Relaxed surfaces of Zr9O2N4 (P-3c1)

Miller indices refer to the conventional cell with roughly a = 5.7 Å, c = 15.7 Å. A slab's termination, or an adsorbate's site, needn't be the most stable one. Unless it was free, the lattice is the bulk crystal's, which may come from another functional.

A (01-15) slab (32 N, 16 O and 72 Zr atoms), relaxed in r2SCAN with the first 53 atoms held:
120
Lattice="5.6486 0 0 -2.8243 29.0503 0 0 0 27.2858" pbc="T T F"
Zr 4.746 3.387 11.416
Zr 1.885 13.101 11.446
Zr -0.993 22.789 11.459
N 2.824 11.067 11.59
N 0 1.289 11.737
Zr 3.727 8.969 11.911
Zr 0.993 18.618 11.868
Zr -1.885 28.306 11.881
N 2.824 6.903 12.043
O 2.824 26.203 12.147
Zr 1.896 4.836 12.344
Zr -0.946 14.47 12.323
Zr 1.896 24.105 12.303
O 2.824 2.737 12.499
N 2.824 22.037 12.604
Zr -1.922 19.972 12.735
Zr 3.763 0.635 12.765
Zr 0.993 10.323 12.779
N 0 27.651 12.91
N 2.824 17.874 13.057
Zr 4.655 6.152 13.187
Zr 1.885 15.84 13.201
Zr -0.903 25.553 13.231
N 0 23.488 13.363
O 2.824 13.737 13.467
Zr 0.946 2.005 13.643
Zr 3.753 11.639 13.622
Zr 0.929 21.42 13.664
O 0 19.322 13.819
N 2.824 9.572 13.923
Zr 1.922 7.506 14.055
Zr -0.939 17.22 14.085
Zr 1.831 26.907 14.098
N 0 15.186 14.229
N 2.824 5.408 14.376
Zr 3.763 3.374 14.52
Zr -1.831 22.737 14.507
Zr 0.903 13.087 14.55
N 0 11.022 14.682
O 2.824 1.272 14.786
Zr -0.929 28.224 14.942
Zr 4.72 8.954 14.983
Zr 1.878 18.589 14.963
O 0 6.856 15.139
N 0 26.156 15.243
Zr 0.939 4.754 15.405
Zr 3.817 14.442 15.418
Zr 0.903 24.091 15.375
N 0 2.72 15.549
N 0 21.992 15.696
Zr 1.831 10.271 15.827
Zr -0.939 19.959 15.84
Zr 4.746 0.622 15.87
Zr 1.098 1.983 7.721
N 2.97 9.235 8.036
Zr 1.958 7.455 8.054
O 2.748 5.434 8.298
Zr 3.665 3.461 8.494
N 2.844 1.253 8.618
N 0.042 6.885 8.893
Zr -0.847 8.882 8.927
Zr 1.742 18.607 9.011
Zr -0.906 28.234 9.006
N -0.196 26.083 9.167
N -0.006 2.723 9.35
Zr 0.881 4.834 9.279
Zr 0.822 24.163 9.394
Zr 2.02 10.256 9.551
O 0.093 22.07 9.606
Zr 4.738 0.672 9.704
Zr -0.845 20.069 9.796
N -0.025 17.868 9.893
O 2.839 27.637 9.851
Zr 3.847 6.197 10.147
N 2.782 23.498 10.183
Zr -1.986 25.518 10.197
Zr 0.89 15.816 10.306
N 0.106 13.744 10.475
Zr 1.829 2.035 10.615
Zr -0.908 11.824 10.575
Zr 1.941 21.466 10.56
N 2.831 19.338 10.662
O 0.024 9.637 10.871
Zr 0.979 7.537 10.995
Zr 3.72 17.276 11
Zr 0.917 26.9 10.957
O 2.781 15.184 11.163
N 0.014 5.46 11.298
N 2.818 27.603 16.042
O -0.054 17.87 16.12
Zr -1.893 25.545 16.175
Zr 3.774 6.119 16.287
Zr 0.868 15.808 16.287
O 2.879 23.432 16.477
N -0.025 13.733 16.613
Zr 1.844 1.972 16.667
Zr -0.935 11.637 16.743
Zr 1.981 21.198 16.68
N 2.909 19.278 16.792
Zr 3.704 17.231 16.985
N -0.056 9.555 17.066
Zr 0.863 7.502 17.186
Zr 0.929 26.909 17.151
O 0.031 5.398 17.445
N 2.774 15.202 17.414
Zr -0.999 22.722 17.353
Zr 1.909 13.092 17.461
Zr 4.765 3.321 17.579
O 2.747 11 17.788
N 0.013 1.285 17.906
Zr 3.627 8.705 18.021
Zr -1.852 28.299 18.014
N 2.7 6.796 18.107
Zr 1.924 4.777 18.307
Zr -1.109 14.45 18.298
N 2.878 2.765 18.658
Zr 0.994 10.265 18.694
Zr 3.706 0.597 18.842
O 0.015 27.778 18.807
Zr 1.129 2.022 19.559

A (10-12) slab (24 N, 12 O and 54 Zr atoms), relaxed in r2SCAN:
90
Lattice="5.6486 0 0 0 18.4768 0 0 0 26.0591" pbc="T T F"
Zr 1.696 1.573 7.685
Zr 1.026 4.623 7.698
Zr 1.836 7.677 7.719
Zr 1.128 10.811 7.685
Zr 1.798 13.862 7.698
Zr 0.988 16.915 7.719
N 5.585 2.609 8.068
N 2.853 5.695 8.084
O 0.031 8.821 8.111
N 2.888 11.848 8.068
N 5.619 14.933 8.084
O 2.793 18.059 8.111
Zr 3.781 3.808 8.833
Zr 4.698 6.837 8.843
Zr 4.692 13.047 8.833
Zr 3.775 16.075 8.843
Zr 4.724 0.686 8.857
Zr 3.749 9.924 8.857
O 2.838 1.87 9.55
N 5.647 4.955 9.589
N 2.843 8.041 9.595
O 5.635 11.108 9.55
N 2.826 14.194 9.589
N 5.629 17.279 9.595
Zr 0.895 2.944 10.28
Zr 1.895 6.032 10.268
Zr 0.922 9.091 10.286
Zr 1.929 12.182 10.28
Zr 0.929 15.27 10.268
Zr 1.902 18.33 10.286
Zr 3.751 8.23 11.634
Zr 4.722 17.469 11.634
Zr 3.743 2.06 11.689
Zr 4.758 5.127 11.668
Zr 4.73 11.298 11.689
Zr 3.715 14.366 11.668
N 2.836 0.033 12.29
N 5.641 3.13 12.301
O 2.839 6.226 12.32
N 5.637 9.271 12.29
N 2.832 12.369 12.301
O 5.634 15.464 12.32
Zr 0.985 1.238 13.02
Zr 1.839 4.287 13.039
Zr 0.941 7.382 13.03
Zr 1.839 10.476 13.02
Zr 0.985 13.526 13.039
Zr 1.883 16.62 13.03
O 2.839 8.538 13.74
O 5.634 17.776 13.74
N 2.832 2.395 13.758
N 5.637 5.493 13.769
N 5.641 11.634 13.758
N 2.836 14.731 13.769
Zr 3.715 0.398 14.391
Zr 4.73 3.466 14.37
Zr 3.751 6.534 14.425
Zr 4.758 9.637 14.391
Zr 3.743 12.704 14.37
Zr 4.722 15.772 14.425
Zr 1.929 2.582 15.779
Zr 0.922 5.673 15.773
Zr 1.895 8.732 15.791
Zr 0.895 11.82 15.779
Zr 1.902 14.911 15.773
Zr 0.929 17.97 15.791
N 2.826 0.57 16.471
O 5.635 3.656 16.509
N 2.843 6.723 16.464
N 5.647 9.809 16.471
O 2.838 12.894 16.509
N 5.629 15.962 16.464
Zr 4.692 1.717 17.226
Zr 3.749 4.839 17.202
Zr 4.698 7.927 17.216
Zr 3.781 10.956 17.226
Zr 4.724 14.078 17.202
Zr 3.775 17.165 17.216
O 0.031 5.943 17.948
O 2.793 15.181 17.948
N 2.888 2.916 17.991
N 2.853 9.069 17.975
N 5.585 12.154 17.991
N 5.619 18.307 17.975
Zr 1.836 7.087 18.34
Zr 0.988 16.325 18.34
Zr 1.798 0.902 18.361
Zr 1.128 3.953 18.374
Zr 1.026 10.141 18.361
Zr 1.696 13.191 18.374

A (11-24) slab (40 N, 20 O and 90 Zr atoms), relaxed in r2SCAN:
150
Lattice="9.7836 0 0 0 19.3209 0 0 0 27.1588" pbc="T T F"
Zr 4.896 15.656 7.746
O 9.663 3.943 7.86
O 4.88 0.455 8.133
N 8.025 0.664 8.229
Zr 0.013 1.939 8.256
Zr 3.255 2.013 8.446
Zr 6.46 1.979 8.374
Zr 3.424 18.143 8.42
Zr 6.511 18.241 8.421
N 3.244 6.288 8.821
N 6.5 6.404 8.899
N 8.114 9.948 8.856
N 3.188 15.936 8.913
Zr 1.626 4.691 9.019
Zr 4.864 4.771 9.034
Zr 8.122 4.774 9.006
Zr 8.127 7.926 9.017
N 6.58 16.117 9.007
Zr 4.82 7.809 9.088
Zr 1.742 7.902 9.156
N 1.657 12.244 9.559
N 1.601 2.492 9.697
Zr 6.475 10.777 9.747
O 4.861 12.337 9.722
O 4.86 2.627 9.82
Zr 0.094 10.677 9.766
Zr 3.229 10.66 9.774
Zr 3.229 13.861 9.804
Zr 6.414 14.018 9.829
Zr 0.077 13.809 9.936
Zr 8.161 0.412 10.499
O 0.015 8.423 10.484
N 3.275 8.531 10.549
Zr 1.628 16.496 10.459
O 0.006 18.06 10.532
Zr 1.584 0.373 10.556
Zr 4.907 0.393 10.601
Zr 4.835 16.537 10.598
Zr 8.168 16.519 10.576
N 3.204 18.157 10.578
N 8.139 4.622 11.212
N 8.166 14.333 11.201
Zr 0.034 3.073 11.278
Zr 3.188 3.068 11.303
Zr 6.538 3.055 11.324
N 1.61 4.721 11.304
Zr 3.248 6.27 11.287
Zr 6.582 6.307 11.281
Zr 9.752 6.257 11.262
N 1.622 14.418 11.33
N 6.56 10.522 11.91
N 6.542 0.856 12.019
Zr 8.173 8.944 12.046
Zr 4.91 8.981 12.004
O 9.758 10.634 12.007
Zr 1.677 12.212 12.041
Zr 8.112 12.247 12.03
O 9.772 0.947 12.105
Zr 1.633 8.967 12.051
Zr 4.925 12.191 12.097
O 4.899 6.771 12.762
N 8.171 6.896 12.844
Zr 6.566 14.882 12.798
Zr 9.752 14.91 12.811
O 4.876 16.437 12.83
Zr 0.003 18.081 12.837
Zr 3.265 18.107 12.833
Zr 6.508 18.096 12.836
Zr 3.211 14.837 12.891
N 8.134 16.554 12.864
N 3.262 2.985 13.549
Zr 8.136 4.693 13.506
N 3.266 12.663 13.544
Zr 4.935 1.481 13.575
Zr 8.104 1.469 13.586
N 6.522 3.125 13.61
Zr 1.679 4.641 13.572
Zr 4.849 4.629 13.584
N 6.518 12.768 13.614
Zr 1.648 1.416 13.653
Zr 3.276 7.334 14.323
Zr 6.519 7.324 14.326
Zr 9.781 7.35 14.322
N 1.65 8.876 14.295
O 4.907 8.993 14.329
Zr 0.032 10.52 14.347
Zr 6.573 10.594 14.268
N 1.612 18.534 14.315
Zr 3.218 10.548 14.361
O 4.884 18.66 14.397
O 0.011 5.163 15.054
N 3.241 5.254 15.14
Zr 1.672 13.184 15.129
Zr 4.858 13.239 15.062
Zr 8.106 13.218 15.118
Zr 1.611 16.487 15.112
Zr 8.15 16.463 15.108
O 0.026 14.797 15.152
N 3.224 14.908 15.248
Zr 4.874 16.449 15.155
Zr 3.245 3.055 15.834
N 8.162 11.012 15.828
N 8.174 1.388 15.855
N 1.644 1.487 15.947
Zr 6.596 3.042 15.856
Zr 9.75 3.037 15.881
Zr 3.202 19.124 15.877
Zr 0.032 19.174 15.897
Zr 6.535 19.161 15.872
N 1.617 11.098 15.957
Zr 4.876 5.717 16.558
Zr 8.2 5.737 16.602
N 6.58 7.274 16.58
O 9.777 7.37 16.627
Zr 1.616 8.912 16.583
Zr 4.949 8.894 16.56
N 6.509 16.9 16.609
Zr 1.623 5.697 16.66
Zr 8.155 8.935 16.7
O 9.768 17.007 16.674
Zr 9.707 11.622 17.222
O 4.924 3.483 17.339
Zr 3.369 11.413 17.329
Zr 6.554 11.57 17.355
O 4.923 13.094 17.437
Zr 3.309 14.653 17.412
Zr 6.555 14.77 17.385
Zr 9.689 14.753 17.393
N 8.182 3.618 17.461
N 8.126 13.187 17.6
Zr 8.042 17.528 18.003
Zr 4.92 1.339 18.125
Zr 8.158 1.419 18.139
Zr 1.657 17.504 18.141
Zr 4.963 17.622 18.071
Zr 1.662 1.336 18.153
N 3.203 9.313 18.152
N 6.596 9.495 18.246
N 1.669 15.483 18.303
N 3.284 19.027 18.26
N 6.539 19.143 18.337
Zr 6.528 4.097 18.712
Zr 3.273 7.19 18.738
Zr 6.36 7.288 18.739
Zr 3.324 4.13 18.785
Zr 9.771 4.171 18.902
N 1.759 5.446 18.93
O 4.903 5.655 19.026
O 0.121 2.167 19.299
Zr 4.888 9.774 19.413

A (01-13) slab (24 N, 12 O and 54 Zr atoms), relaxed in r2SCAN:
90
Lattice="5.6486 0 0 -2.8243 21.4719 0 0 0 25.6416" pbc="T T F"
O 0.247 7.803 7.625
Zr 3.613 2.933 7.894
Zr 0.947 9.734 7.875
N 2.521 4.702 8.016
Zr -1.716 16.731 7.968
N -0.169 11.603 8.175
Zr 1.876 6.776 8.385
N 2.839 8.808 8.484
Zr 1.77 20.979 8.515
Zr -0.882 13.708 8.551
N 0.042 15.796 8.652
Zr 0.925 3.732 9.08
Zr 3.721 10.798 9.06
Zr 0.9 17.876 9.096
O 2.874 12.893 9.229
O 0.054 19.997 9.26
Zr -0.954 7.826 9.505
Zr 1.908 0.654 9.572
Zr 1.955 14.936 9.572
N 2.852 17.029 9.759
N 2.791 2.662 9.867
Zr 0.944 11.914 10.122
Zr -1.909 19.096 10.115
Zr 3.699 4.789 10.184
N 2.816 21.211 10.317
N 2.845 6.822 10.416
Zr 4.681 1.745 10.705
Zr 1.876 8.896 10.702
Zr -0.987 16.043 10.797
O -0.036 3.889 11.049
O 2.819 10.952 11.125
Zr 0.91 5.96 11.331
Zr 3.8 13.04 11.362
Zr 0.993 20.209 11.366
N -0.015 8.029 11.534
N 2.804 15.046 11.702
Zr 1.86 2.889 11.915
Zr 1.927 17.171 11.883
Zr -0.913 10.041 11.979
N 0.014 12.131 12.176
N 2.856 19.202 12.259
Zr -1.892 21.271 12.445
Zr 3.807 7.006 12.471
Zr 0.945 14.142 12.533
O -0.038 1.869 12.828
O 0.038 16.259 12.813
Zr 4.703 3.987 13.109
Zr 1.842 11.123 13.171
Zr -0.932 18.33 13.197
N -0.031 20.398 13.382
N -0.014 5.997 13.466
Zr 0.913 8.088 13.662
Zr -1.86 15.24 13.727
Zr 3.722 0.958 13.759
N 2.845 3.083 13.94
N 0.015 10.1 14.107
Zr 1.848 5.089 14.28
Zr -0.91 12.169 14.311
Zr 1.831 19.392 14.275
O 2.829 7.176 14.517
O 0.036 14.24 14.592
Zr 0.987 2.086 14.844
Zr 3.773 9.233 14.94
Zr 0.967 16.384 14.937
N 2.804 11.306 15.225
N 0.008 18.39 15.324
Zr 4.705 6.214 15.52
Zr 1.949 13.34 15.458
Zr -0.915 20.505 15.526
N 2.857 15.467 15.775
N 2.797 1.099 15.882
Zr 3.694 3.192 16.07
Zr 0.954 10.303 16.137
Zr -1.908 17.475 16.069
O 2.775 5.235 16.413
O 2.77 19.604 16.382
Zr 4.749 0.252 16.546
Zr 1.927 7.33 16.582
Zr -0.925 14.396 16.562
N -0.042 2.332 16.99
Zr 0.882 4.421 17.091
Zr 1.054 18.621 17.127
N 2.81 9.32 17.158
Zr 3.772 11.353 17.257
N 0.169 6.526 17.466
N 3.128 13.426 17.625
Zr 1.716 1.397 17.674
Zr 2.036 15.196 17.748
Zr -0.947 8.395 17.767
O -0.247 10.325 18.017

A (0001) slab (8 N, 4 O and 18 Zr atoms), relaxed in r2SCAN with the first 12 atoms held:
30
Lattice="5.6486 0 0 -2.8243 4.8918 0 0 0 30.5346" pbc="T T F"
N 0 3.261 12.566
N 2.824 1.631 12.709
Zr -0.929 1.683 13.935
Zr 1.831 3.246 13.935
Zr -0.903 4.855 13.935
O 0 0 15.198
N 0 3.261 15.337
Zr 3.77 0 16.556
Zr 0.939 1.627 16.556
Zr -1.885 3.265 16.556
N 2.824 1.631 17.775
O 0 0 17.914
N 0 3.261 7.823
Zr -0.936 1.668 8.693
Zr 1.848 3.247 8.693
Zr -0.911 4.869 8.693
N 2.824 1.631 9.973
O 0 0 10.109
Zr 3.733 0.044 11.322
Zr 0.996 1.637 11.322
Zr 3.744 3.211 11.322
Zr 1.932 0.036 19.198
Zr 4.651 1.655 19.198
Zr 1.89 3.201 19.198
N 0 3.261 20.417
N 2.824 1.631 20.528
Zr 0.918 1.61 21.752
Zr -1.889 3.292 21.752
Zr 0.971 4.882 21.752
O 0 0 22.696

A (10-16) slab (40 N, 20 O and 90 Zr atoms), relaxed in r2SCAN with the first 60 atoms held:
150
Lattice="5.6486 0 0 0 33.2739 0 0 0 26.8384" pbc="T T F"
Zr 0.929 0.849 11.318
Zr 1.896 17.486 11.318
Zr 1.885 6.349 11.352
Zr 0.993 11.915 11.351
Zr 0.939 22.986 11.352
Zr 1.831 28.552 11.351
N 0 13.918 11.671
N 2.824 30.555 11.671
N 0 2.902 11.811
N 2.824 19.538 11.811
Zr 4.702 4.914 12.118
Zr 3.727 10.497 12.109
Zr 4.746 15.968 12.128
Zr 3.77 21.551 12.118
Zr 4.746 27.134 12.109
Zr 3.727 32.605 12.128
N 0 6.927 12.425
N 2.824 23.564 12.425
N 2.824 12.547 12.566
N 0 29.184 12.566
Zr 1.885 3.479 12.885
Zr 0.929 8.979 12.919
Zr 1.831 14.55 12.886
Zr 0.939 20.116 12.885
Zr 1.896 25.616 12.919
Zr 0.993 31.187 12.886
O 2.824 16.596 13.225
O 0 33.233 13.225
O 2.824 5.554 13.316
O 0 22.191 13.316
Zr 4.72 13.171 13.622
Zr 3.753 29.807 13.622
Zr 4.71 2.034 13.656
Zr 3.817 7.6 13.655
Zr 3.763 18.671 13.656
Zr 4.655 24.237 13.655
N 2.824 9.603 13.975
N 0 26.24 13.975
N 0 15.223 14.116
N 2.824 31.86 14.116
Zr 1.878 0.599 14.423
Zr 0.903 6.182 14.413
Zr 1.922 11.653 14.432
Zr 0.946 17.236 14.423
Zr 1.922 22.819 14.413
Zr 0.903 28.29 14.432
N 2.824 2.612 14.73
N 0 19.248 14.73
N 0 8.232 14.87
N 2.824 24.869 14.87
Zr 3.753 4.664 15.223
Zr 4.655 10.235 15.19
Zr 3.763 15.801 15.189
Zr 4.72 21.301 15.223
Zr 3.817 26.871 15.19
Zr 4.71 32.438 15.189
O 0 12.281 15.529
O 2.824 28.918 15.529
O 0 1.239 15.621
O 2.824 17.876 15.621
Zr 4.76 2.639 7.723
Zr 3.713 19.276 7.723
N 5.493 4.614 8.102
N 2.98 21.251 8.102
Zr 1.934 0.925 8.432
Zr 0.883 6.495 8.411
Zr 0.89 17.562 8.432
Zr 1.941 23.131 8.411
Zr 1.959 12.21 8.501
Zr 0.865 28.847 8.501
O 0.126 8.548 8.649
O 2.699 25.185 8.649
O 2.762 14.16 8.811
O 0.062 30.797 8.811
Zr 4.791 10.385 9.019
Zr 3.724 16.147 8.977
Zr 3.681 27.022 9.019
Zr 4.748 32.784 8.977
Zr 3.739 5.203 9.202
Zr 4.734 21.84 9.202
N 0.052 1.643 9.31
N 2.772 18.28 9.31
N 2.791 7.195 9.374
N 0.034 23.832 9.374
Zr 1.948 9.165 9.754
Zr 0.876 25.802 9.754
Zr 0.953 3.664 9.87
Zr 0.989 14.818 9.917
Zr 1.871 20.301 9.87
Zr 1.835 31.455 9.917
N 2.934 11.266 10.056
N 5.539 27.903 10.056
N 2.86 0.194 10.214
N 5.613 16.831 10.214
Zr 4.727 7.74 10.544
Zr 3.746 24.377 10.544
Zr 3.843 2.208 10.569
Zr 3.805 13.282 10.635
Zr 4.63 18.845 10.569
Zr 4.668 29.919 10.635
O 2.826 4.244 10.964
O 0.025 9.859 10.984
O 5.647 20.881 10.964
O 2.799 26.496 10.984
Zr 1.881 8.893 15.927
Zr 0.943 25.53 15.927
Zr 0.999 3.276 15.961
Zr 0.91 14.369 16.01
Zr 1.825 19.913 15.961
Zr 1.914 31.006 16.01
N 0.015 5.284 16.281
N 2.81 21.921 16.281
N 2.743 10.957 16.411
N 0.082 27.594 16.411
Zr 3.771 1.838 16.673
Zr 4.731 7.382 16.718
Zr 3.765 12.954 16.747
Zr 4.702 18.475 16.673
Zr 3.742 24.019 16.718
Zr 4.708 29.59 16.747
N 2.855 14.903 17.173
N 5.618 31.54 17.173
Zr 0.931 0.263 17.337
N 2.912 3.835 17.283
Zr 1.893 16.9 17.337
N 5.561 20.472 17.283
Zr 1.896 5.949 17.487
Zr 0.929 22.586 17.487
Zr 0.787 11.512 17.691
Zr 2.038 28.149 17.691
O 2.79 7.964 17.858
O 5.522 13.541 17.874
O 0.034 24.6 17.858
O 2.951 30.178 17.874
Zr 4.764 15.614 18.127
Zr 3.709 32.251 18.127
Zr 3.712 10.003 18.153
Zr 4.761 26.64 18.153
Zr 4.832 4.777 18.253
Zr 3.641 21.414 18.253
N 2.686 0.876 18.439
N 0.138 17.513 18.439
N 0.142 6.602 18.664
N 2.682 23.239 18.664
Zr 1.894 2.826 18.784
Zr 0.93 19.463 18.784
Zr 0.908 8.553 18.93
Zr 1.917 25.19 18.93
N 5.511 10.302 19.091
N 2.962 26.939 19.091

A (11-25) slab (40 N, 20 O and 90 Zr atoms), relaxed in r2SCAN:
150
Lattice="9.7836 0 0 4.8918 21.0971 0 0 0 25.3954" pbc="T T F"
N 11.4 15.215 7.609
Zr 3.213 13.52 7.742
O 4.92 15.443 7.681
Zr 9.898 13.596 7.792
Zr 6.473 13.831 7.836
N 6.439 18.995 7.909
Zr 6.539 16.982 8.017
Zr 12.924 16.683 8.051
Zr 9.846 16.797 8.08
O 9.808 11.436 8.314
N 3.255 11.534 8.343
N 8.191 7.632 8.36
Zr 6.632 5.905 8.518
Zr 9.809 6.12 8.506
Zr 3.218 6.303 8.52
N 11.396 7.816 8.47
Zr 9.704 9.244 8.729
Zr 3.155 9.418 8.789
N 6.553 3.775 8.919
Zr 6.628 9.109 8.856
O 4.879 0.073 8.972
N 8.128 0.257 9.027
O 9.754 4.017 8.998
Zr 8.168 19.503 9.005
Zr 11.424 19.562 9.004
Zr 4.838 19.745 8.967
Zr 6.511 1.695 9.32
Zr 9.708 1.849 9.368
N 8.162 17.229 9.428
Zr 3.235 1.587 9.489
N 11.414 17.346 9.516
Zr 8.142 11.818 9.706
Zr 4.913 11.823 9.753
Zr 11.401 11.8 9.816
N 6.503 13.387 9.871
O 9.76 13.478 9.984
Zr 4.892 15.05 10.106
Zr 11.447 15.032 10.106
Zr 8.105 15.056 10.07
O 4.9 9.598 10.188
N 8.169 9.657 10.324
Zr 4.922 4.265 10.383
Zr 1.668 4.232 10.455
Zr 8.139 4.21 10.5
N 3.264 5.802 10.579
N 6.516 5.871 10.711
N 1.627 1.967 10.797
Zr 4.869 7.416 10.831
Zr 8.17 7.387 10.821
O 4.903 2.024 10.882
Zr 11.448 7.435 10.85
Zr 9.752 17.65 11.048
Zr 6.578 17.61 11.099
Zr 13.044 17.635 11.066
O 4.907 19.23 11.123
N 8.134 19.307 11.273
Zr 9.79 20.834 11.391
Zr 6.528 20.875 11.374
Zr 13.024 20.872 11.389
N 13.054 15.349 11.592
N 6.531 15.478 11.688
Zr 3.27 9.972 11.881
Zr 6.527 9.975 11.889
Zr 9.762 9.966 11.912
N 11.415 11.488 12.03
O 4.89 11.614 12.068
Zr 6.53 13.232 12.131
Zr 9.819 13.148 12.238
Zr 3.203 13.165 12.224
Zr 9.827 2.362 12.441
O 9.793 7.722 12.382
Zr 3.22 2.354 12.482
N 3.253 7.828 12.488
Zr 6.525 2.289 12.563
N 8.149 3.86 12.69
N 1.634 4.004 12.705
Zr 3.259 5.575 12.833
N 6.531 0.036 12.908
Zr 6.564 5.51 12.913
O 9.774 0.142 13.013
Zr 9.74 5.502 12.954
Zr 4.856 15.813 13.157
Zr 11.472 15.796 13.171
Zr 8.145 15.729 13.264
O 9.786 17.347 13.327
N 13.044 17.473 13.366
Zr 4.914 18.995 13.484
Zr 8.149 18.986 13.506
Zr 11.406 18.989 13.515
N 8.144 13.483 13.708
N 11.406 13.612 13.804
Zr 4.885 8.127 14.004
Zr 8.147 8.086 14.022
Zr 11.435 8.089 14.006
N 6.542 9.654 14.122
O 9.769 9.731 14.272
Zr 4.923 11.311 14.348
Zr 11.415 11.326 14.329
Zr 8.097 11.351 14.296
Zr 8.12 0.429 14.545
O 4.881 5.84 14.514
Zr 4.915 0.448 14.564
Zr 1.614 0.477 14.575
N 8.157 5.896 14.599
N 3.268 1.993 14.684
N 6.52 2.062 14.816
Zr 8.116 3.632 14.941
Zr 1.645 3.653 14.895
Zr 4.861 3.599 15.012
N 6.506 19.304 15.071
O 9.775 19.363 15.208
Zr 6.57 13.905 15.325
Zr 9.783 13.911 15.289
Zr 13.012 13.929 15.289
O 4.916 15.483 15.411
N 8.172 15.574 15.524
Zr 9.763 17.138 15.643
Zr 13.058 17.161 15.58
Zr 6.534 17.143 15.689
Zr 6.548 6.277 15.907
N 3.262 11.615 15.88
Zr 9.859 6.015 16.028
N 6.513 11.732 15.968
Zr 3.272 6.169 16.076
O 9.813 3.847 16.397
N 11.439 7.607 16.369
O 4.905 7.791 16.424
Zr 9.838 9.216 16.428
Zr 3.252 9.399 16.392
Zr 6.508 9.458 16.391
N 3.231 4.089 16.476
Zr 8.047 19.852 16.539
Zr 11.52 19.543 16.607
Zr 4.971 19.717 16.666
N 8.171 0.048 16.926
Zr 6.566 1.561 16.876
Zr 9.758 1.743 16.89
Zr 3.152 1.959 16.878
N 1.592 0.232 17.035
N 11.421 17.427 17.052
O 4.867 17.525 17.081
Zr 4.829 12.164 17.316
Zr 11.536 12.278 17.344
Zr 8.137 11.979 17.379
N 8.236 9.966 17.486
Zr 8.203 15.13 17.559
Zr 4.778 15.365 17.603
O 9.756 13.518 17.714
Zr 11.462 15.441 17.653
N 3.275 13.746 17.786

A (10-13) slab (24 N, 12 O and 54 Zr atoms), relaxed in r2SCAN:
90
Lattice="5.6486 0 0 2.8243 21.4719 0 0 0 26.3019" pbc="T T F"
Zr 1.785 0.446 7.697
O 5.831 20.036 7.785
N 5.657 1.447 8.211
Zr 1.07 3.489 8.236
Zr 6.497 17.948 8.278
N 5.442 16.08 8.573
N 2.874 4.497 8.809
Zr 4.765 14.106 8.819
Zr 7.58 20.883 8.756
Zr 1.834 6.54 8.853
N 2.746 18.925 9.017
Zr 3.821 2.481 9.183
O 5.668 7.583 9.437
Zr 6.76 9.655 9.43
Zr 3.697 16.973 9.45
O 2.839 0.481 9.617
Zr 4.704 5.484 9.764
Zr 4.696 19.809 9.867
N 2.881 10.551 10.046
Zr 1.924 12.622 10.024
N 5.663 3.499 10.139
Zr 3.75 8.53 10.411
Zr 0.906 1.394 10.482
N 5.699 13.652 10.641
Zr 6.561 15.752 10.579
N 2.847 6.526 10.743
Zr 1.916 4.415 11.015
Zr 4.663 11.595 10.984
Zr 7.483 18.738 11.147
O 5.639 9.545 11.319
O 2.796 16.638 11.438
Zr 6.562 7.427 11.626
Zr 3.734 0.267 11.71
Zr 3.809 14.61 11.682
N 5.621 19.654 11.93
N 2.813 12.577 12.005
Zr 4.781 3.284 12.222
Zr 1.937 10.467 12.288
Zr 4.687 17.662 12.311
N 5.643 1.201 12.491
N 5.642 15.637 12.667
Zr 3.763 6.335 12.771
Zr 6.546 13.532 12.827
Zr 3.798 20.681 12.874
O 2.852 4.224 13.063
O 2.797 18.659 13.239
Zr 1.85 2.203 13.428
Zr 4.751 9.351 13.475
Zr 7.534 16.548 13.531
N 5.655 7.246 13.635
N 2.83 0.21 13.811
Zr 0.961 5.221 13.991
Zr 3.712 12.416 14.014
Zr 6.516 19.599 14.08
N 2.836 10.306 14.297
N 5.676 3.229 14.372
Zr 4.739 1.144 14.592
Zr 1.839 8.273 14.62
Zr 4.735 15.456 14.676
O 2.852 6.245 14.864
O 5.659 13.338 14.983
Zr 3.814 4.145 15.155
Zr 6.634 11.288 15.318
Zr 3.733 18.468 15.287
N 2.802 16.357 15.559
Zr 4.736 7.131 15.723
N 5.598 9.231 15.661
Zr 1.919 0.017 15.82
Zr 1.899 14.353 15.891
N 5.634 19.384 16.163
Zr 3.724 10.261 16.278
N 2.767 12.332 16.255
Zr 0.952 3.074 16.435
Zr 6.593 17.399 16.538
O 5.634 0.931 16.685
Zr 1.952 5.91 16.852
Zr 4.537 13.228 16.872
O 5.63 15.3 16.865
Zr 7.476 20.402 17.119
N 2.903 3.959 17.285
Zr 3.814 16.343 17.449
Zr 3.718 2 17.546
Zr 6.532 8.777 17.483
N 2.775 18.386 17.493
N 5.856 6.803 17.729
Zr 4.8 4.935 18.024
Zr 4.578 19.394 18.066
N 5.64 21.436 18.091
O 5.466 2.847 18.517
Zr 1.039 0.966 18.605
